Relaxed structures from a DFT study of EtSH adsorbed on amorphous HfO2 with 6.7 OH per nm²

They can include metastable forms and reference structures, such as a clean host or a free molecule. Learned potentials proposed many of the starting structures, and made any amorphous part.

A slab (C2H20Hf28O63S), relaxed in r2SCAN+rVV10 with the first 49 atoms held:
114
Lattice="11.0452 0 0 -0.3012 10.8186 0 0 0 34" pbc="T T F"
H 3.936 6.808 5
O 4.146 7.473 5.655
H 0.503 1.544 6.021
H 2.618 3.776 6.006
O 1.034 0.885 6.479
O 1.971 3.436 6.627
H 6.892 8.544 6.691
O 1.544 9.102 6.869
O 9.528 8.735 7.066
Hf 3.057 7.979 7.209
H 4.377 10.627 7.22
O 2.018 6.307 7.3
O 4.565 9.685 7.311
O 6.901 8.257 7.61
Hf -0.088 9.996 7.559
O 10.165 4.413 7.75
Hf 2.333 1.742 7.914
O 4.261 1.958 7.916
Hf 1.026 4.792 7.981
H 6.879 6.044 7.958
O 9.872 0.572 8.287
O 6.962 5.309 8.578
O 7.571 2.533 8.751
Hf 8.725 8.243 8.782
O 1.72 0.124 8.932
Hf 5.617 9.168 9.042
O 1.548 3.061 9.13
Hf 8.717 4.309 9.109
O 3.958 7.954 9.117
Hf 5.618 2.347 9.356
O 9.403 6.454 9.389
O 10.53 9.066 9.431
O 5.564 0.263 9.567
Hf 8.797 1.012 9.78
O 7.66 9.826 9.836
O 0.983 5.385 9.872
O 5.046 4.194 9.951
O 6.887 7.56 9.973
O 9.74 2.813 10.215
Hf 6.206 5.764 10.69
O 1.466 8.172 10.661
Hf 0.733 10.249 10.7
Hf -0.152 6.857 10.828
Hf 0.517 3.438 10.92
O 7.726 4.499 10.956
O 4.279 2.079 11.061
O 6.846 1.814 11.203
Hf 3.387 7.977 11.179
O 5.192 9.052 11.168
O 9.967 0.159 11.248
O 0.986 1.479 11.337
O 4.176 6.113 11.33
O 2.792 10.165 11.543
Hf 5.176 0.302 11.64
O 10.291 5.039 11.591
Hf 4.027 4.002 11.764
O 9.402 8.091 11.794
Hf 7.378 8.712 11.76
O 2.089 3.877 12.16
O 6.74 6.887 12.474
O 6.688 10.464 12.532
Hf 7.477 3.118 12.604
O 5.773 4.246 12.609
O 0.444 9.898 12.724
O 0.389 6.867 12.919
Hf 10.781 1.058 12.973
O 8.854 1.715 13.227
O -0.076 3.153 13.215
O 3.014 8.106 13.245
O 4.39 0.18 13.508
Hf 10.224 5.149 13.576
Hf 10.151 8.587 13.749
Hf 2.238 10.079 13.746
O 8.289 4.662 13.84
H 5.804 4.853 13.928
O 7.949 8.763 13.856
O 3.202 5.199 14.019
O 1.558 1.226 14.07
O 6.543 1.871 14.094
Hf 7.931 0.152 14.212
Hf 1.863 3.322 14.155
O 3.89 2.857 14.31
Hf 7.413 6.696 14.382
Hf 1.928 6.799 14.377
O 9.648 10.516 14.389
O 9.453 6.826 14.619
O 0.741 5.041 14.819
O 5.889 5.291 14.85
O 0.982 8.612 14.864
Hf 4.913 1.3 15.082
H 10.681 2.433 15.635
O 6.12 10.603 15.634
O 3.092 10.654 15.695
H 8.2 3.017 15.784
Hf 4.188 4.659 15.799
O 6.602 7.645 15.946
H 6.021 9.662 15.88
O 2.954 6.445 16.173
O 2.343 3.583 16.252
H 2.498 10.657 16.45
S 8.527 1.935 16.522
H 6.025 7.13 16.53
O 5.058 2.79 16.604
H 1.683 4.185 16.617
H 10.955 0.215 16.693
C 10.316 2.274 16.651
H 3.165 6.903 16.99
H 10.439 3.2 17.214
C -0.007 1.114 17.305
H 1.048 1.379 17.402
H 5.577 2.802 17.41
O 4.91 5.523 17.487
H 5.623 5.175 18.023
H 10.64 0.909 18.301

A slab (C2H20Hf28O63S), relaxed in r2SCAN+rVV10 with the first 49 atoms held:
114
Lattice="11.0452 0 0 -0.3012 10.8186 0 0 0 34" pbc="T T F"
H 3.936 6.808 5
O 4.146 7.473 5.655
H 0.503 1.544 6.021
H 2.618 3.776 6.006
O 1.034 0.885 6.479
O 1.971 3.436 6.627
H 6.892 8.544 6.691
O 1.544 9.102 6.869
O 9.528 8.735 7.066
Hf 3.057 7.979 7.209
H 4.377 10.627 7.22
O 2.018 6.307 7.3
O 4.565 9.685 7.311
O 6.901 8.257 7.61
Hf -0.088 9.996 7.559
O 10.165 4.413 7.75
Hf 2.333 1.742 7.914
O 4.261 1.958 7.916
Hf 1.026 4.792 7.981
H 6.879 6.044 7.958
O 9.872 0.572 8.287
O 6.962 5.309 8.578
O 7.571 2.533 8.751
Hf 8.725 8.243 8.782
O 1.72 0.124 8.932
Hf 5.617 9.168 9.042
O 1.548 3.061 9.13
Hf 8.717 4.309 9.109
O 3.958 7.954 9.117
Hf 5.618 2.347 9.356
O 9.403 6.454 9.389
O 10.53 9.066 9.431
O 5.564 0.263 9.567
Hf 8.797 1.012 9.78
O 7.66 9.826 9.836
O 0.983 5.385 9.872
O 5.046 4.194 9.951
O 6.887 7.56 9.973
O 9.74 2.813 10.215
Hf 6.206 5.764 10.69
O 1.466 8.172 10.661
Hf 0.733 10.249 10.7
Hf -0.152 6.857 10.828
Hf 0.517 3.438 10.92
O 7.726 4.499 10.956
O 4.279 2.079 11.061
O 6.846 1.814 11.203
Hf 3.387 7.977 11.179
O 5.192 9.052 11.168
O 9.966 0.159 11.249
O 0.985 1.478 11.337
O 4.176 6.113 11.33
O 2.792 10.165 11.543
Hf 5.176 0.302 11.64
O 10.292 5.039 11.591
Hf 4.027 4.002 11.763
O 9.401 8.091 11.794
Hf 7.378 8.712 11.76
O 2.089 3.875 12.16
O 6.739 6.887 12.474
O 6.688 10.464 12.532
Hf 7.477 3.117 12.606
O 5.772 4.243 12.609
O 0.443 9.897 12.723
O 0.389 6.867 12.919
Hf 10.781 1.058 12.973
O 8.854 1.715 13.232
O -0.076 3.153 13.215
O 3.014 8.105 13.245
O 4.39 0.18 13.508
Hf 10.224 5.148 13.576
Hf 10.151 8.586 13.749
Hf 2.237 10.079 13.746
O 8.288 4.663 13.839
H 5.802 4.853 13.927
O 7.948 8.762 13.856
O 3.201 5.198 14.019
O 1.558 1.225 14.069
O 6.544 1.87 14.097
Hf 7.931 0.15 14.214
Hf 1.863 3.323 14.155
O 3.89 2.857 14.313
Hf 7.413 6.694 14.382
Hf 1.928 6.799 14.377
O 9.648 10.514 14.388
O 9.453 6.825 14.62
O 0.741 5.041 14.819
O 5.887 5.291 14.85
O 0.982 8.612 14.864
Hf 4.913 1.298 15.083
H 10.667 2.441 15.631
O 6.117 10.599 15.633
O 3.09 10.653 15.696
H 8.183 2.985 15.823
Hf 4.188 4.657 15.8
O 6.603 7.643 15.947
H 6.02 9.658 15.879
O 2.954 6.444 16.172
O 2.341 3.584 16.253
S 8.533 1.899 16.542
H 6.025 7.127 16.531
H 2.496 10.656 16.451
C 10.319 2.26 16.649
O 5.057 2.787 16.606
H 1.682 4.186 16.618
H 10.985 0.209 16.658
H 3.165 6.902 16.989
H 10.438 3.18 17.224
C 0.022 1.102 17.279
H 1.075 1.379 17.36
H 5.55 2.795 17.428
O 4.911 5.521 17.486
H 5.63 5.177 18.018
H 10.688 0.881 18.278

A slab (C2H20Hf28O63S), relaxed in r2SCAN+rVV10 with the first 49 atoms held:
114
Lattice="11.0452 0 0 -0.3012 10.8186 0 0 0 34" pbc="T T F"
H 3.936 6.808 5
O 4.146 7.473 5.655
H 0.503 1.544 6.021
H 2.618 3.776 6.006
O 1.034 0.885 6.479
O 1.971 3.436 6.627
H 6.892 8.544 6.691
O 1.544 9.102 6.869
O 9.528 8.735 7.066
Hf 3.057 7.979 7.209
H 4.377 10.627 7.22
O 2.018 6.307 7.3
O 4.565 9.685 7.311
O 6.901 8.257 7.61
Hf -0.088 9.996 7.559
O 10.165 4.413 7.75
Hf 2.333 1.742 7.914
O 4.261 1.958 7.916
Hf 1.026 4.792 7.981
H 6.879 6.044 7.958
O 9.872 0.572 8.287
O 6.962 5.309 8.578
O 7.571 2.533 8.751
Hf 8.725 8.243 8.782
O 1.72 0.124 8.932
Hf 5.617 9.168 9.042
O 1.548 3.061 9.13
Hf 8.717 4.309 9.109
O 3.958 7.954 9.117
Hf 5.618 2.347 9.356
O 9.403 6.454 9.389
O 10.53 9.066 9.431
O 5.564 0.263 9.567
Hf 8.797 1.012 9.78
O 7.66 9.826 9.836
O 0.983 5.385 9.872
O 5.046 4.194 9.951
O 6.887 7.56 9.973
O 9.74 2.813 10.215
Hf 6.206 5.764 10.69
O 1.466 8.172 10.661
Hf 0.733 10.249 10.7
Hf -0.152 6.857 10.828
Hf 0.517 3.438 10.92
O 7.726 4.499 10.956
O 4.279 2.079 11.061
O 6.846 1.814 11.203
Hf 3.387 7.977 11.179
O 5.192 9.052 11.168
O 9.954 0.164 11.257
O 0.982 1.476 11.338
O 4.176 6.112 11.332
O 2.788 10.163 11.539
Hf 5.179 0.302 11.638
O 10.291 5.041 11.585
Hf 4.03 3.998 11.772
O 9.4 8.09 11.798
Hf 7.376 8.714 11.762
O 2.089 3.883 12.157
O 6.732 6.892 12.475
O 6.687 10.465 12.537
Hf 7.477 3.117 12.612
O 5.779 4.249 12.61
O 0.441 9.896 12.722
O 0.39 6.866 12.918
Hf 10.774 1.058 12.978
O -0.079 3.156 13.198
O 3.013 8.108 13.246
O 8.851 1.72 13.276
O 4.384 0.168 13.503
Hf 10.225 5.155 13.566
Hf 2.231 10.07 13.743
O 8.286 4.688 13.803
Hf 10.149 8.587 13.751
H 5.817 4.839 13.929
O 7.944 8.758 13.86
O 3.206 5.214 14.012
O 1.548 1.232 14.073
O 6.536 1.875 14.105
Hf 1.854 3.315 14.143
Hf 7.927 0.138 14.23
O 3.894 2.869 14.258
Hf 7.417 6.689 14.377
Hf 1.924 6.799 14.376
O 9.647 10.507 14.379
O 9.457 6.825 14.625
O 0.744 5.035 14.815
O 5.9 5.271 14.858
O 0.984 8.61 14.861
Hf 4.894 1.305 15.058
H 9.639 3.018 15.31
O 6.079 10.591 15.625
O 3.07 10.668 15.693
Hf 4.182 4.662 15.778
O 6.6 7.629 15.947
H 5.974 9.652 15.868
O 2.349 3.564 16.242
O 2.949 6.434 16.175
C 9.695 2.838 16.383
H 2.453 10.703 16.428
H 6.025 7.117 16.535
H 10.693 2.46 16.619
O 5.042 2.768 16.617
H 1.69 4.164 16.612
S 8.567 1.45 16.733
H 7.432 2.174 16.676
H 8.35 4.431 16.919
H 10.056 4.886 16.932
H 3.153 6.885 16.998
C 9.354 4.084 17.177
O 4.884 5.482 17.498
H 4.958 2.71 17.571
H 5.635 5.114 17.966
H 9.393 3.898 18.251

A slab (C2H20Hf28O63S), relaxed in r2SCAN+rVV10 with the first 49 atoms held:
114
Lattice="11.0452 0 0 -0.3012 10.8186 0 0 0 34" pbc="T T F"
H 3.936 6.808 5
O 4.146 7.473 5.655
H 0.503 1.544 6.021
H 2.618 3.776 6.006
O 1.034 0.885 6.479
O 1.971 3.436 6.627
H 6.892 8.544 6.691
O 1.544 9.102 6.869
O 9.528 8.735 7.066
Hf 3.057 7.979 7.209
H 4.377 10.627 7.22
O 2.018 6.307 7.3
O 4.565 9.685 7.311
O 6.901 8.257 7.61
Hf -0.088 9.996 7.559
O 10.165 4.413 7.75
Hf 2.333 1.742 7.914
O 4.261 1.958 7.916
Hf 1.026 4.792 7.981
H 6.879 6.044 7.958
O 9.872 0.572 8.287
O 6.962 5.309 8.578
O 7.571 2.533 8.751
Hf 8.725 8.243 8.782
O 1.72 0.124 8.932
Hf 5.617 9.168 9.042
O 1.548 3.061 9.13
Hf 8.717 4.309 9.109
O 3.958 7.954 9.117
Hf 5.618 2.347 9.356
O 9.403 6.454 9.389
O 10.53 9.066 9.431
O 5.564 0.263 9.567
Hf 8.797 1.012 9.78
O 7.66 9.826 9.836
O 0.983 5.385 9.872
O 5.046 4.194 9.951
O 6.887 7.56 9.973
O 9.74 2.813 10.215
Hf 6.206 5.764 10.69
O 1.466 8.172 10.661
Hf 0.733 10.249 10.7
Hf -0.152 6.857 10.828
Hf 0.517 3.438 10.92
O 7.726 4.499 10.956
O 4.279 2.079 11.061
O 6.846 1.814 11.203
Hf 3.387 7.977 11.179
O 5.192 9.052 11.168
O 9.96 0.167 11.261
O 0.987 1.481 11.34
O 4.178 6.116 11.336
O 2.795 10.182 11.546
Hf 5.147 0.296 11.632
O 10.293 5.043 11.597
Hf 7.384 8.698 11.743
Hf 4.037 3.988 11.794
O 9.408 8.098 11.791
O 2.085 3.917 12.152
O 6.744 6.888 12.469
O 6.692 10.465 12.482
Hf 7.494 3.131 12.592
O 5.799 4.265 12.602
O 0.451 9.91 12.729
O 0.391 6.877 12.92
Hf 10.789 1.062 12.987
O -0.068 3.156 13.208
O 3.014 8.12 13.243
O 8.863 1.728 13.267
O 4.445 0.133 13.529
Hf 10.235 5.159 13.583
O 8.297 4.68 13.83
Hf 10.159 8.602 13.751
O 7.94 8.771 13.835
Hf 2.252 10.091 13.762
H 5.824 4.865 13.918
O 3.221 5.237 14.026
Hf 7.905 0.133 14.137
O 1.563 1.229 14.072
O 6.574 1.889 14.096
O 3.893 2.851 14.133
Hf 1.867 3.325 14.134
Hf 7.425 6.712 14.383
Hf 1.927 6.812 14.375
O 9.624 10.522 14.395
O 9.465 6.843 14.615
O 0.759 5.039 14.814
O 5.907 5.306 14.841
O 0.993 8.635 14.861
Hf 4.908 1.38 15.051
H 10.242 2.496 15.69
O 3.108 10.732 15.703
O 6.227 10.734 15.7
Hf 4.2 4.737 15.805
H 7.994 3.854 15.928
O 6.64 7.652 15.955
H 6.112 9.814 16.001
O 2.42 3.556 16.206
O 2.927 6.483 16.185
O 5.077 2.88 16.541
H 2.51 10.805 16.452
H 1.74 4.099 16.622
H 6.072 7.145 16.558
H 10.744 1.168 16.737
C 10.292 2.162 16.731
H 8.255 1.39 16.858
H 5.932 3.031 16.991
H 3.118 6.951 17.001
C 8.902 2.13 17.335
H 10.935 2.851 17.28
S 8.064 3.752 17.276
O 4.935 5.629 17.46
H 5.607 5.201 17.997
H 8.937 1.875 18.395
